Relaxed structures from a DFT study of Zr on Ga's site at the prismatic stacking fault on (11-20) in GaN (P63mc)

They can include metastable forms and reference structures, such as a clean host or a free molecule. Learned potentials proposed many of the starting structures, and made any amorphous part.

A guest at one site (Ga119N120Zr, charge +1), relaxed in r2SCAN:
240
Lattice="10.3685 0 0 0 11.0286 0 -2.5921 0 24.0629" pbc="T T T"
Zr 0.038 0.918 0.732
N 3.167 0.92 0.732
Ga 5.159 0.919 0.732
N 8.34 0.92 0.731
N 0.627 4.584 0.731
Ga 2.585 4.598 0.732
N 5.816 4.596 0.731
Ga 7.766 4.598 0.731
Ga -0.009 6.43 0.731
N 3.221 6.434 0.732
Ga 5.176 6.435 0.732
N 8.409 6.433 0.731
N 0.662 9.991 0.731
Ga 2.631 10.062 0.732
N 5.786 10.105 0.731
Ga 7.728 10.074 0.731
N 5.787 1.838 2.328
N 3.227 3.693 2.329
Ga 5.178 3.692 2.33
N 8.404 3.677 2.328
N 0.633 7.323 2.336
Ga 2.588 7.34 2.334
N 5.815 7.347 2.326
Ga 7.765 7.342 2.33
N 3.227 9.181 2.338
Ga 5.178 9.181 2.34
N 8.404 9.189 2.324
N 0.662 1.892 2.426
Ga 2.631 1.861 2.369
Ga 7.729 1.854 2.357
Ga -0.015 3.73 2.361
Ga -0.015 9.136 2.362
N 3.228 0.915 3.935
Ga 5.178 0.912 3.938
N 8.405 0.922 3.919
N 0.635 4.606 3.942
Ga 2.589 4.603 3.935
N 5.817 4.594 3.921
Ga 7.766 4.601 3.933
Ga -0.01 6.434 3.945
N 3.227 6.436 3.924
Ga 5.179 6.433 3.927
N 8.408 6.436 3.921
N 0.628 10.109 3.916
Ga 2.586 10.107 3.929
N 5.818 10.106 3.919
Ga 7.767 10.107 3.928
Ga -0.014 0.916 3.99
N 0.636 1.838 5.544
Ga 2.59 1.843 5.533
N 5.819 1.836 5.516
Ga 7.768 1.844 5.529
Ga -0.006 3.676 5.533
N 3.226 3.679 5.515
Ga 5.18 3.674 5.52
N 8.411 3.679 5.514
N 0.636 7.355 5.52
Ga 2.59 7.357 5.522
N 5.818 7.351 5.513
Ga 7.77 7.357 5.52
Ga -0.005 9.187 5.53
N 3.226 9.196 5.515
Ga 5.179 9.187 5.521
N 8.412 9.195 5.512
Ga -0.008 0.906 7.128
N 3.23 0.927 7.11
Ga 5.179 0.907 7.109
N 8.412 0.927 7.106
N 0.637 4.591 7.11
Ga 2.587 4.609 7.108
N 5.82 4.588 7.103
Ga 7.77 4.609 7.107
Ga -0.006 6.424 7.11
N 3.229 6.442 7.104
Ga 5.179 6.422 7.105
N 8.413 6.443 7.103
N 0.637 10.104 7.108
Ga 2.588 10.122 7.108
N 5.82 10.102 7.103
Ga 7.769 10.122 7.106
N 0.65 1.837 8.696
N 5.833 1.835 8.686
Ga 2.593 1.859 8.71
Ga 7.775 1.859 8.707
Ga 0 3.66 8.709
N 3.241 3.682 8.686
Ga 5.184 3.659 8.705
N 8.425 3.682 8.684
N 0.649 7.349 8.687
N 5.833 7.349 8.684
Ga 2.593 7.372 8.705
Ga 7.776 7.372 8.704
Ga 0 9.171 8.708
N 3.241 9.195 8.686
Ga 5.184 9.171 8.705
N 8.425 9.195 8.684
Ga 7.784 4.582 10.25
Ga 5.193 6.449 10.25
Ga 7.784 10.095 10.249
Ga 0.008 0.935 10.257
Ga 5.193 0.934 10.251
N 3.252 0.975 10.253
N 8.435 0.975 10.251
N 0.66 4.542 10.253
N 5.844 4.541 10.25
Ga 2.601 4.582 10.251
Ga 0.008 6.45 10.252
N 3.252 6.49 10.251
N 8.436 6.49 10.25
N 0.659 10.055 10.252
Ga 2.6 10.095 10.251
N 5.843 10.054 10.25
Ga 2.601 0.933 12.101
Ga 7.784 0.934 12.098
N 0.66 0.974 12.098
N 5.844 0.975 12.095
N 3.252 4.541 12.095
N 8.436 4.541 12.094
Ga 0.009 4.582 12.101
Ga 5.193 4.582 12.099
Ga 2.601 6.449 12.1
Ga 7.785 6.449 12.099
N 0.66 6.491 12.096
N 5.844 6.49 12.095
Ga 0.009 10.094 12.101
N 3.252 10.054 12.096
Ga 5.193 10.095 12.1
N 8.436 10.054 12.094
Ga 0.002 1.858 13.644
Ga 5.186 1.858 13.644
Ga 2.594 3.658 13.645
Ga 7.778 3.658 13.642
Ga 0.002 7.372 13.645
Ga 5.186 7.372 13.645
Ga 2.594 9.171 13.645
Ga 7.778 9.172 13.643
N 3.243 1.835 13.661
N 8.427 1.836 13.657
N 0.651 3.681 13.661
N 5.835 3.681 13.66
N 3.243 7.349 13.662
N 8.427 7.349 13.66
N 0.651 9.195 13.662
N 5.835 9.195 13.661
N 0.64 0.927 15.239
Ga 2.589 0.907 15.242
N 5.823 0.927 15.24
Ga 7.773 0.908 15.236
Ga -0.003 4.609 15.242
N 3.231 4.589 15.241
Ga 5.181 4.608 15.242
N 8.416 4.59 15.238
N 0.639 6.441 15.241
Ga 2.589 6.422 15.243
N 5.823 6.442 15.241
Ga 7.773 6.422 15.241
Ga -0.003 10.122 15.243
N 3.231 10.103 15.242
Ga 5.181 10.122 15.243
N 8.415 10.103 15.239
Ga 0 1.843 16.822
N 3.23 1.837 16.83
Ga 5.182 1.843 16.823
N 8.415 1.839 16.819
N 0.638 3.68 16.83
Ga 2.591 3.674 16.826
N 5.822 3.68 16.83
Ga 7.775 3.675 16.821
Ga -0.001 7.356 16.826
N 3.23 7.35 16.832
Ga 5.183 7.356 16.826
N 8.415 7.351 16.828
N 0.638 9.193 16.83
Ga 2.591 9.187 16.826
N 5.822 9.194 16.831
Ga 7.775 9.187 16.823
N 0.638 0.92 18.417
Ga 2.59 0.917 18.413
N 5.82 0.92 18.42
Ga 7.771 0.917 18.394
N -1.955 4.598 18.416
Ga -0.002 4.599 18.414
N 3.228 4.595 18.424
Ga 5.18 4.599 18.415
N 0.637 6.435 18.422
Ga 2.589 6.432 18.417
N 5.821 6.436 18.423
Ga 7.773 6.434 18.411
N -1.955 10.111 18.419
Ga -0.002 10.112 18.414
N 3.228 10.109 18.423
Ga 5.18 10.111 18.415
N -1.956 1.841 19.983
Ga -0.002 1.84 19.994
N 3.226 1.838 20.012
Ga 5.176 1.842 19.997
N 0.634 3.676 20.012
Ga 2.587 3.677 20.006
N 5.819 3.677 20.013
Ga 7.77 3.678 19.993
N -1.956 7.358 20.007
Ga -0.003 7.355 20.005
N 3.226 7.353 20.014
Ga 5.178 7.354 20.006
N 0.633 9.193 20.013
Ga 2.587 9.189 20.005
N 5.819 9.193 20.014
Ga 7.771 9.19 19.997
Ga 7.762 0.917 21.536
N 0.636 0.914 21.592
Ga 2.586 0.913 21.588
N 5.813 0.921 21.606
N -1.957 4.608 21.584
Ga -0.003 4.602 21.591
N 3.225 4.595 21.605
Ga 5.174 4.6 21.593
N 0.635 6.435 21.602
Ga 2.587 6.434 21.598
N 5.816 6.435 21.605
Ga 7.767 6.435 21.581
N -1.964 10.11 21.61
Ga -0.006 10.106 21.597
N 3.226 10.108 21.607
Ga 5.175 10.106 21.597
N -1.93 1.893 23.1
N 3.195 1.838 23.198
Ga 0.039 1.86 23.157
Ga 5.137 1.854 23.168
N 0.634 3.693 23.197
Ga 2.586 3.692 23.196
N 5.811 3.677 23.198
Ga 7.762 3.73 23.165
N -1.959 7.323 23.19
Ga -0.004 7.34 23.192
N 3.223 7.347 23.201
Ga 5.173 7.341 23.196
Ga 7.762 9.136 23.164
N 0.634 9.18 23.188
Ga 2.586 9.181 23.186
N 5.812 9.189 23.202

A guest at one site (Ga119N120Zr, charge +1), relaxed in r2SCAN:
240
Lattice="10.3685 0 0 0 11.0286 0 -2.5921 0 24.0629" pbc="T T T"
Ga -0.006 0.91 0.749
N 3.22 0.917 0.733
N 8.411 0.909 0.747
N 0.603 4.596 0.736
Ga -0.006 6.449 0.739
N 3.22 6.434 0.736
N 8.411 6.45 0.737
N 0.632 10.104 0.734
Ga 2.581 10.099 0.739
N 5.818 10.08 0.745
Ga 7.773 10.097 0.743
Ga 5.17 0.864 0.771
Ga 2.545 4.611 0.766
N 5.847 4.65 0.834
Ga 7.816 4.618 0.777
Ga 5.17 6.487 0.77
N 0.634 1.836 2.328
Ga 2.584 1.835 2.337
N 5.812 1.838 2.325
Ga 7.771 1.834 2.338
Ga -0.005 3.67 2.346
N 3.221 3.679 2.328
N 8.412 3.671 2.344
N 0.633 7.352 2.33
Ga 2.582 7.358 2.342
Ga 7.774 7.36 2.344
Ga -0.004 9.191 2.336
N 3.224 9.193 2.33
N 8.412 9.193 2.333
Ga 5.171 3.674 2.398
N 5.82 7.364 2.351
Ga 5.175 9.192 2.353
Ga -0.005 0.917 3.929
N 3.228 0.922 3.92
Ga 5.179 0.918 3.938
N 8.41 0.922 3.922
N 0.635 4.594 3.923
Ga 2.584 4.6 3.937
Ga 7.775 4.598 3.941
Ga -0.005 6.433 3.928
N 3.227 6.435 3.921
Ga 5.179 6.435 3.941
N 8.411 6.434 3.922
N 0.635 10.11 3.92
Ga 2.586 10.112 3.929
N 5.821 10.114 3.927
Ga 7.774 10.113 3.93
N 5.821 4.597 3.951
N 0.636 1.836 5.513
Ga 2.588 1.841 5.52
N 5.822 1.837 5.517
Ga 7.775 1.842 5.522
Ga -0.002 3.673 5.523
N 3.228 3.679 5.516
Ga 5.18 3.672 5.541
N 8.415 3.679 5.52
N 0.637 7.35 5.512
Ga 2.589 7.358 5.52
N 5.822 7.353 5.52
Ga 7.775 7.358 5.522
Ga -0.002 9.188 5.518
N 3.229 9.195 5.512
Ga 5.182 9.19 5.524
N 8.414 9.194 5.514
Ga -0.004 0.907 7.103
N 3.23 0.927 7.102
Ga 5.18 0.907 7.107
N 8.415 0.927 7.104
N 0.638 4.589 7.104
Ga 2.587 4.609 7.106
N 5.824 4.591 7.114
Ga 7.774 4.609 7.109
Ga -0.004 6.423 7.103
N 3.23 6.442 7.103
Ga 5.18 6.424 7.109
N 8.415 6.442 7.104
N 0.638 10.103 7.102
Ga 2.588 10.122 7.103
N 5.823 10.103 7.106
Ga 7.773 10.122 7.104
N 0.65 1.834 8.683
N 5.835 1.835 8.685
Ga 2.593 1.858 8.701
Ga 7.778 1.858 8.703
Ga 0.002 3.657 8.703
N 3.242 3.681 8.684
Ga 5.185 3.657 8.708
N 8.427 3.681 8.686
N 0.65 7.349 8.683
Ga 2.593 7.373 8.701
N 5.835 7.35 8.686
Ga 7.778 7.373 8.703
Ga 0.002 9.172 8.701
N 3.243 9.196 8.683
Ga 5.186 9.173 8.704
N 8.427 9.196 8.684
Ga 0.009 0.934 10.247
Ga 5.194 0.934 10.248
N 3.252 0.975 10.249
N 0.66 4.541 10.249
Ga 2.601 4.582 10.245
Ga 7.786 4.582 10.248
Ga 0.009 6.45 10.246
Ga 5.194 6.45 10.248
N 3.252 6.491 10.248
N 0.66 10.055 10.249
Ga 2.601 10.096 10.246
Ga 7.786 10.096 10.247
N 8.437 0.975 10.25
N 5.845 4.541 10.253
N 8.437 6.49 10.25
N 5.845 10.055 10.25
Ga 2.601 0.934 12.095
Ga 7.786 0.934 12.097
N 0.66 0.975 12.093
N 5.845 0.975 12.094
N 3.253 4.541 12.09
N 8.437 4.541 12.094
Ga 0.009 4.582 12.096
Ga 5.194 4.582 12.097
Ga 2.601 6.45 12.094
Ga 7.786 6.449 12.097
N 0.66 6.49 12.093
N 5.845 6.49 12.095
Ga 0.009 10.096 12.096
N 3.252 10.055 12.092
Ga 5.194 10.096 12.097
N 8.437 10.055 12.094
Ga 0.001 1.858 13.641
Ga 5.186 1.858 13.641
Ga 2.593 3.657 13.634
Ga 7.778 3.657 13.641
Ga 0.001 7.373 13.641
Ga 5.186 7.373 13.641
Ga 2.593 9.173 13.639
Ga 7.778 9.172 13.642
N 3.242 1.835 13.658
N 8.427 1.834 13.66
N 0.65 3.681 13.658
N 5.835 3.68 13.658
N 8.427 7.349 13.66
N 3.243 7.35 13.656
N 0.65 9.196 13.66
N 5.835 9.196 13.66
N 0.638 0.927 15.24
Ga 2.588 0.907 15.236
N 5.823 0.927 15.24
Ga 7.773 0.907 15.24
Ga -0.005 4.609 15.236
N 3.231 4.591 15.229
Ga 5.182 4.609 15.235
N 8.415 4.589 15.239
N 0.638 6.442 15.24
Ga 2.588 6.424 15.234
N 5.823 6.442 15.239
Ga 7.773 6.423 15.24
Ga -0.004 10.122 15.24
N 3.231 10.103 15.237
Ga 5.181 10.122 15.239
N 8.415 10.102 15.241
Ga -0.004 1.841 16.823
N 3.229 1.837 16.826
Ga 5.183 1.842 16.822
N 8.413 1.836 16.831
N 0.636 3.679 16.827
Ga 2.588 3.672 16.802
N 5.822 3.679 16.824
Ga 7.775 3.673 16.821
Ga -0.003 7.358 16.823
N 3.23 7.353 16.823
Ga 5.183 7.358 16.822
N 8.413 7.35 16.831
N 0.637 9.195 16.831
Ga 2.59 9.19 16.819
N 5.821 9.194 16.83
Ga 7.774 9.188 16.825
N 0.635 0.922 18.423
Ga 2.587 0.917 18.405
N 5.818 0.922 18.422
Ga 7.772 0.917 18.414
N -1.957 4.594 18.42
Ga -0.008 4.6 18.406
N 3.229 4.597 18.392
Ga 5.182 4.598 18.402
N 0.635 6.435 18.422
Ga 2.587 6.435 18.402
N 5.819 6.434 18.421
Ga 7.772 6.433 18.415
N -1.958 10.109 18.423
Ga -0.006 10.112 18.414
N 3.228 10.114 18.416
Ga 5.182 10.113 18.413
Ga 2.579 3.674 19.945
N -1.958 1.836 20.015
Ga -0.009 1.835 20.006
N 3.22 1.838 20.018
Ga 5.179 1.834 20.005
N 0.629 3.679 20.015
N 5.82 3.671 20
Ga 7.771 3.67 19.997
N -1.959 7.352 20.013
Ga -0.01 7.357 20.001
N 3.228 7.364 19.992
Ga 5.182 7.36 20
N 0.632 9.193 20.013
Ga 2.583 9.192 19.99
N 5.82 9.193 20.01
Ga 7.772 9.191 20.007
N 3.255 4.65 21.509
N 0.628 0.917 21.611
Ga 2.578 0.864 21.572
N 5.819 0.909 21.597
Ga 7.77 0.91 21.594
N -1.989 4.596 21.607
Ga -0.047 4.611 21.577
Ga 5.224 4.618 21.566
N 0.628 6.434 21.607
Ga 7.77 6.449 21.604
Ga 2.578 6.487 21.573
N 5.819 6.45 21.606
N -1.96 10.104 21.609
Ga -0.011 10.099 21.604
N 3.226 10.08 21.599
Ga 5.181 10.097 21.601
N 3.254 1.72 23.203
N -1.99 1.833 23.203
Ga -0.048 1.803 23.203
Ga 5.224 1.79 23.203
N 0.564 3.677 23.203
Zr 2.63 3.675 23.203
N 5.759 3.677 23.203
Ga 7.752 3.676 23.203
N 3.219 7.341 23.203
N -1.96 7.353 23.203
Ga -0.01 7.355 23.203
Ga 5.178 7.355 23.203
N 0.633 9.19 23.203
Ga 2.584 9.187 23.203
N 5.813 9.191 23.203
Ga 7.768 9.192 23.203
